Relaxed structures: GaAs0.375P0.625/AlAs0.5P0.5 on AlAs0.375P0.625(110)

Each layer is strained to the substrate's lattice, and an alloy is one quasirandom cell.

Bulk GaAs0.375P0.625, strained in its (110) plane (GaAs0.375P0.625), relaxed in r2SCAN+rVV10:
{"group": "Pm", "cell": {"a": 7.785, "b": 7.833, "c": 11.078, "beta": 90.0}, "sites": [["As", "1a", 0.123, 0, 0.3774], ["As", "1a", 0.6268, 0, 0.8733], ["As", "1a", 0.6273, 0, 0.3773], ["As", "1b", 0.6269, 0.5, 0.3771], ["As", "2c", 0.3731, 0.2521, 0.1229], ["Ga", "1a", 0.3686, 0, 0.7477], ["Ga", "1a", 0.3749, 0, 0.2498], ["Ga", "1a", 0.8755, 0, 0.2433], ["Ga", "1a", 0.8813, 0, 0.7457], ["Ga", "1b", 0.3682, 0.5, 0.2544], ["Ga", "1b", 0.3748, 0.5, 0.7515], ["Ga", "1b", 0.8753, 0.5, 0.7499], ["Ga", "1b", 0.8815, 0.5, 0.2475], ["Ga", "2c", 0.1192, 0.2503, 0.9943], ["Ga", "2c", 0.1241, 0.2563, 0.5033], ["Ga", "2c", 0.6257, 0.2503, 0.5073], ["Ga", "2c", 0.631, 0.2565, 0.9987], ["P", "1a", 0.123, 0, 0.873], ["P", "1b", 0.1227, 0.5, 0.3775], ["P", "1b", 0.1232, 0.5, 0.873], ["P", "1b", 0.6269, 0.5, 0.873], ["P", "2c", 0.3731, 0.2517, 0.6274], ["P", "2c", 0.8768, 0.2518, 0.6273], ["P", "2c", 0.8771, 0.2519, 0.1231]]}

A superlattice of the two layers (32 Al, 28 As, 32 Ga and 36 P atoms), relaxed in r2SCAN:
128
Lattice="7.8333 0 0 0 11.078 0 0 0 31.3418" pbc="T T T"
P 5.868 4.204 0.934
P 1.965 9.654 0.937
As 1.963 4.199 0.958
Ga 3.962 5.603 0.965
Ga 7.786 5.578 1.003
P 5.868 9.653 0.964
Ga 3.92 11 0.961
Ga 7.83 10.988 0.958
Ga 5.871 2.821 2.843
As 3.932 1.366 2.914
As 7.816 1.365 2.907
Ga 1.96 2.769 2.913
P 3.93 6.955 2.912
P 7.82 6.955 2.927
Ga 1.959 8.281 2.862
Ga 5.873 8.321 2.928
As 1.957 4.177 4.884
As 5.876 4.175 4.868
Ga 3.919 5.616 4.872
Ga 7.831 5.619 4.883
As 1.957 9.678 4.87
P 5.875 9.675 4.884
Ga 3.968 11.066 4.918
Ga 7.781 11.069 4.915
P 3.932 1.364 6.836
P 7.818 1.365 6.832
Ga 1.958 2.695 6.819
P 3.931 6.949 6.825
P 7.819 6.951 6.834
Ga 5.874 8.309 6.818
Ga 5.875 2.744 6.856
Ga 1.958 8.263 6.853
As 1.959 4.181 8.75
P 5.874 4.183 8.737
P 1.959 9.671 8.738
Ga 3.919 11.017 8.722
Ga 7.831 11.015 8.716
Ga 3.965 5.577 8.753
Ga 7.784 5.577 8.758
P 5.874 9.671 8.751
Ga 5.875 2.818 10.649
As 3.933 1.36 10.705
As 7.817 1.361 10.693
Ga 1.958 2.768 10.715
P 3.93 6.95 10.694
P 7.82 6.952 10.697
Ga 1.959 8.284 10.651
Ga 5.874 8.325 10.711
As 1.957 4.183 12.68
As 5.876 4.182 12.657
Ga 3.921 5.619 12.662
Ga 7.829 5.625 12.665
As 1.958 9.674 12.657
P 5.876 9.67 12.677
Ga 3.966 11.059 12.715
Ga 7.784 11.061 12.7
P 3.931 1.364 14.631
P 7.819 1.363 14.613
Ga 1.959 2.7 14.613
Ga 5.874 2.725 14.616
P 3.931 6.948 14.619
P 7.819 6.948 14.626
Ga 1.96 8.254 14.625
Ga 5.873 8.315 14.616
Al 7.785 11.058 16.528
Al 3.965 0.013 16.573
As 1.965 4.158 16.57
As 5.869 4.158 16.594
Al 3.921 5.605 16.566
Al 7.83 5.592 16.569
As 1.965 9.688 16.594
P 5.867 9.681 16.566
P 3.933 1.354 18.532
As 7.82 1.358 18.536
Al 2.005 2.725 18.535
P 3.932 6.943 18.537
P 7.818 6.944 18.52
Al 5.873 8.316 18.52
Al 5.83 2.767 18.595
Al 1.96 8.269 18.581
Al 7.785 5.548 20.438
Al 3.92 11.029 20.443
As 1.973 4.181 20.482
P 5.859 4.18 20.493
Al 3.963 5.594 20.496
P 1.974 9.664 20.491
P 5.861 9.663 20.479
Al 7.832 10.983 20.489
As 3.932 1.354 22.446
As 7.818 1.355 22.448
Al 5.873 2.816 22.426
As 7.82 6.943 22.447
Al 2.006 8.309 22.427
Al 1.96 2.771 22.462
P 3.933 6.944 22.455
Al 5.83 8.353 22.462
As 1.974 4.176 24.449
Al 3.921 5.633 24.441
P 5.86 9.663 24.448
Al 7.784 11.031 24.438
As 5.861 4.172 24.46
Al 7.831 5.59 24.483
As 1.972 9.665 24.459
Al 3.964 11.074 24.478
P 3.933 1.357 26.413
As 7.82 1.36 26.422
Al 2.008 2.725 26.403
P 3.931 6.945 26.424
P 7.819 6.947 26.422
Al 5.872 8.31 26.407
Al 5.828 2.771 26.464
Al 1.961 8.268 26.464
Al 7.787 5.54 28.327
Al 3.921 11.035 28.322
As 1.974 4.174 28.355
P 5.858 4.172 28.378
Al 3.961 5.591 28.378
P 1.974 9.668 28.377
P 5.86 9.667 28.357
Al 7.83 10.988 28.376
As 3.934 1.358 30.324
As 7.815 1.358 30.338
Al 1.959 2.766 30.338
Al 5.874 2.836 30.34
P 3.931 6.944 30.335
As 7.822 6.949 30.323
Al 2.007 8.32 30.329
Al 5.83 8.344 30.333
